Relaxed surfaces of ZrZn5Cu (Pnma)

Miller indices refer to the conventional cell with roughly a = 8.1 Å, b = 5.2 Å, c = 10.2 Å. A slab's termination, or an adsorbate's site, needn't be the most stable one. Unless it was free, the lattice is the bulk crystal's, which may come from another functional.

A (011) slab with O added as an adsorbate (8 Cu, 1 O, 40 Zn and 8 Zr atoms), relaxed in RPBE with the first 30 atoms held:
57
Lattice="8.404 0 0 0 11.621 0 0 0 23.1335" pbc="T T F"
Zn 4.864 4.117 6.395
Zn 7.742 9.928 6.395
Zn 1.023 0.273 6.621
Zn 3.179 6.083 6.621
Zn 3.386 1.975 6.759
Zn 0.816 7.786 6.759
Zn 0.507 5.321 6.946
Zn 3.695 11.132 6.946
Zr 6.39 1.223 6.958
Zr 6.216 7.033 6.958
Zn 0.533 2.67 7.12
Zn 3.669 8.481 7.12
Cu 6.823 4.014 7.931
Cu 5.783 9.825 7.931
Cu 2.536 4.045 8.052
Cu 1.666 9.855 8.052
Zn 4.573 5.553 8.804
Zn 8.033 11.364 8.804
Zn 4.712 2.918 8.972
Zn 7.894 8.728 8.972
Zn 4.951 0.356 9.098
Zn 7.654 6.167 9.098
Zr 2.029 1.193 9.498
Zn 0.51 3.944 9.463
Zr 2.173 7.004 9.498
Zn 3.692 9.755 9.463
Zn 7.129 1.951 9.861
Zn 5.477 7.762 9.861
Zn 2.927 3.859 10.773
Zn 1.275 9.67 10.773
Zn 4.755 1.911 11.223
Zn 7.846 7.712 11.23
Zn 3.557 11.295 11.397
Zn 0.766 5.492 11.455
Zn 0.329 0.34 11.628
Zr 6.326 4.47 11.591
Zn 3.866 6.119 11.623
Zr 6.328 10.306 11.57
Zn 0.513 2.897 11.786
Zn 3.628 8.689 11.774
Cu 2.597 1.715 12.579
Cu 6.745 1.736 12.64
Cu 5.798 7.605 12.639
Cu 1.517 7.606 12.724
Zn 7.76 6.275 13.512
Zn 4.742 0.418 13.639
Zn 4.61 3.056 13.603
Zr 2.017 10.488 13.583
Zn 7.892 8.918 13.678
Zr 2.126 4.565 13.841
Zn 7.552 3.723 14.013
Zn 4.98 5.549 14.019
Zn 4.836 9.554 14.048
Zn 7.615 11.423 14.03
Zn 3.33 7.482 14.401
Zn 1.134 1.511 14.619
O 0.963 3.581 15.05

A (011) slab with O added as an adsorbate (8 Cu, 1 O, 40 Zn and 8 Zr atoms), relaxed in RPBE with the first 30 atoms held:
57
Lattice="8.404 0 0 0 11.621 0 0 0 23.1335" pbc="T T F"
Zn 4.864 4.117 6.395
Zn 7.742 9.928 6.395
Zn 1.023 0.273 6.621
Zn 3.179 6.083 6.621
Zn 3.386 1.975 6.759
Zn 0.816 7.786 6.759
Zn 0.507 5.321 6.946
Zn 3.695 11.132 6.946
Zr 6.39 1.223 6.958
Zr 6.216 7.033 6.958
Zn 0.533 2.67 7.12
Zn 3.669 8.481 7.12
Cu 6.823 4.014 7.931
Cu 5.783 9.825 7.931
Cu 2.536 4.045 8.052
Cu 1.666 9.855 8.052
Zn 4.573 5.553 8.804
Zn 8.033 11.364 8.804
Zn 4.712 2.918 8.972
Zn 7.894 8.728 8.972
Zn 4.951 0.356 9.098
Zn 7.654 6.167 9.098
Zr 2.029 1.193 9.498
Zn 0.51 3.944 9.463
Zr 2.173 7.004 9.498
Zn 3.692 9.755 9.463
Zn 7.129 1.951 9.861
Zn 5.477 7.762 9.861
Zn 2.927 3.859 10.773
Zn 1.275 9.67 10.773
Zn 4.77 1.889 11.224
Zn 7.824 7.696 11.224
Zn 0.72 5.487 11.439
Zn 3.533 11.303 11.392
Zn 0.315 0.331 11.629
Zr 6.283 4.509 11.595
Zn 3.857 6.141 11.623
Zr 6.313 10.276 11.593
Zn 0.527 2.899 11.782
Zn 3.71 8.705 11.783
Cu 1.569 7.634 12.538
Cu 2.629 1.737 12.65
Cu 6.767 1.774 12.679
Cu 5.849 7.584 12.663
Zn 4.773 0.413 13.617
Zn 4.668 3.069 13.555
Zn 7.888 6.251 13.63
Zr 2.007 10.529 13.595
Zn 7.96 8.892 13.657
Zr 2.195 4.744 13.815
Zn 5.077 5.581 13.97
Zn 7.594 11.379 14.034
Zn 7.76 3.751 14.079
Zn 4.875 9.54 14.066
Zn 0.859 1.675 14.394
Zn 2.908 7.932 14.648
O 3.203 5.927 14.987

A (011) slab with CO added as an adsorbate (1 C, 8 Cu, 1 O, 40 Zn and 8 Zr atoms), relaxed in RPBE with the first 30 atoms held:
58
Lattice="8.404 0 0 0 11.621 0 0 0 23.1335" pbc="T T F"
Zn 4.864 4.117 6.395
Zn 7.742 9.928 6.395
Zn 1.023 0.273 6.621
Zn 3.179 6.083 6.621
Zn 3.386 1.975 6.759
Zn 0.816 7.786 6.759
Zn 0.507 5.321 6.946
Zn 3.695 11.132 6.946
Zr 6.39 1.223 6.958
Zr 6.216 7.033 6.958
Zn 0.533 2.67 7.12
Zn 3.669 8.481 7.12
Cu 6.823 4.014 7.931
Cu 5.783 9.825 7.931
Cu 2.536 4.045 8.052
Cu 1.666 9.855 8.052
Zn 4.573 5.553 8.804
Zn 8.033 11.364 8.804
Zn 4.712 2.918 8.972
Zn 7.894 8.728 8.972
Zn 4.951 0.356 9.098
Zn 7.654 6.167 9.098
Zr 2.029 1.193 9.498
Zn 0.51 3.944 9.463
Zr 2.173 7.004 9.498
Zn 3.692 9.755 9.463
Zn 7.129 1.951 9.861
Zn 5.477 7.762 9.861
Zn 2.927 3.859 10.773
Zn 1.275 9.67 10.773
Zn 4.762 1.906 11.23
Zn 7.829 7.731 11.243
Zn 0.649 5.509 11.4
Zn 3.515 11.327 11.398
Zr 6.272 4.492 11.46
Zr 6.303 10.312 11.518
Zn 0.328 0.337 11.621
Zn 3.876 6.153 11.637
Zn 0.534 2.917 11.783
Zn 3.649 8.727 11.789
Cu 6.765 1.795 12.648
Cu 1.56 7.563 12.64
Cu 2.64 1.794 12.653
Cu 5.84 7.618 12.693
Zn 4.756 0.457 13.605
Zn 4.679 3.108 13.616
Zr 2.182 4.7 13.581
Zn 7.841 6.251 13.623
Zn 7.95 8.915 13.641
Zr 1.983 10.52 13.68
Zn 7.701 3.784 14.022
Zn 5.062 5.562 13.993
Zn 4.877 9.597 14.03
Zn 7.551 11.402 13.984
Zn 0.833 1.716 14.349
Zn 3.376 7.466 14.326
C 1.625 9.891 15.807
O 1.441 9.623 16.923

A (011) slab with CO added as an adsorbate (1 C, 8 Cu, 1 O, 40 Zn and 8 Zr atoms), relaxed in RPBE with the first 30 atoms held:
58
Lattice="8.404 0 0 0 11.621 0 0 0 23.1335" pbc="T T F"
Zn 4.864 4.117 6.395
Zn 7.742 9.928 6.395
Zn 1.023 0.273 6.621
Zn 3.179 6.083 6.621
Zn 3.386 1.975 6.759
Zn 0.816 7.786 6.759
Zn 0.507 5.321 6.946
Zn 3.695 11.132 6.946
Zr 6.39 1.223 6.958
Zr 6.216 7.033 6.958
Zn 0.533 2.67 7.12
Zn 3.669 8.481 7.12
Cu 6.823 4.014 7.931
Cu 5.783 9.825 7.931
Cu 2.536 4.045 8.052
Cu 1.666 9.855 8.052
Zn 4.573 5.553 8.804
Zn 8.033 11.364 8.804
Zn 4.712 2.918 8.972
Zn 7.894 8.728 8.972
Zn 4.951 0.356 9.098
Zn 7.654 6.167 9.098
Zr 2.029 1.193 9.498
Zn 0.51 3.944 9.463
Zr 2.173 7.004 9.498
Zn 3.692 9.755 9.463
Zn 7.129 1.951 9.861
Zn 5.477 7.762 9.861
Zn 2.927 3.859 10.773
Zn 1.275 9.67 10.773
Zn 4.657 1.754 11.219
Zr 6.193 4.458 11.21
Zr 6.233 10.521 11.213
Zn 0.484 5.534 11.374
Zn 7.872 8.026 11.457
Zn 3.879 6.077 11.602
Zn 3.783 8.711 11.683
Zn 0.499 0.277 11.847
Zn 0.508 2.948 11.759
Zn 3.208 11.233 11.798
Cu 1.783 7.398 12.317
Cu 6.795 1.8 12.52
Cu 5.779 7.456 12.557
Cu 2.587 1.908 12.685
Zn 4.933 0.555 13.618
Zn 4.562 3.129 13.564
Zn 7.82 6.398 13.675
Zr 2.028 5.018 13.787
Zn 7.489 3.899 13.859
Zn 5.24 5.442 13.936
Zn 6.858 9.147 13.915
Zr 1.359 9.499 13.897
Zn 4.28 9.818 13.959
Zn 7.572 11.521 14.087
Zn 0.724 1.973 14.332
Zn 3.734 7.39 14.266
C 1.534 6.989 14.525
O 1.193 8.014 15.32

A (011) slab (8 Cu, 40 Zn and 8 Zr atoms), relaxed in RPBE with the first 30 atoms held:
56
Lattice="8.404 0 0 0 11.621 0 0 0 23.1335" pbc="T T F"
Zn 4.864 4.117 6.395
Zn 7.742 9.928 6.395
Zn 1.023 0.273 6.621
Zn 3.179 6.083 6.621
Zn 3.386 1.975 6.759
Zn 0.816 7.786 6.759
Zn 0.507 5.321 6.946
Zn 3.695 11.132 6.946
Zr 6.39 1.223 6.958
Zr 6.216 7.033 6.958
Zn 0.533 2.67 7.12
Zn 3.669 8.481 7.12
Cu 6.823 4.014 7.931
Cu 5.783 9.825 7.931
Cu 2.536 4.045 8.052
Cu 1.666 9.855 8.052
Zn 4.573 5.553 8.804
Zn 8.033 11.364 8.804
Zn 4.712 2.918 8.972
Zn 7.894 8.728 8.972
Zn 4.951 0.356 9.098
Zn 7.654 6.167 9.098
Zr 2.029 1.193 9.498
Zn 0.51 3.944 9.463
Zr 2.173 7.004 9.498
Zn 3.692 9.755 9.463
Zn 7.129 1.951 9.861
Zn 5.477 7.762 9.861
Zn 2.927 3.859 10.773
Zn 1.275 9.67 10.773
Zn 4.768 1.917 11.24
Zn 7.845 7.723 11.236
Zn 0.669 5.514 11.406
Zn 3.533 11.325 11.406
Zr 6.292 4.503 11.495
Zr 6.315 10.291 11.464
Zn 0.325 0.339 11.641
Zn 3.872 6.149 11.639
Zn 0.548 2.914 11.785
Zn 3.66 8.722 11.783
Cu 2.645 1.783 12.677
Cu 6.77 1.814 12.675
Cu 1.56 7.595 12.674
Cu 5.845 7.598 12.662
Zn 4.77 0.449 13.614
Zn 4.676 3.116 13.631
Zr 2.188 4.722 13.589
Zn 7.848 6.259 13.628
Zn 7.925 8.919 13.624
Zr 2.015 10.515 13.592
Zn 7.738 3.785 14.038
Zn 5.047 5.577 14.011
Zn 4.905 9.596 14.017
Zn 7.528 11.372 13.988
Zn 0.801 1.663 14.341
Zn 3.396 7.523 14.35
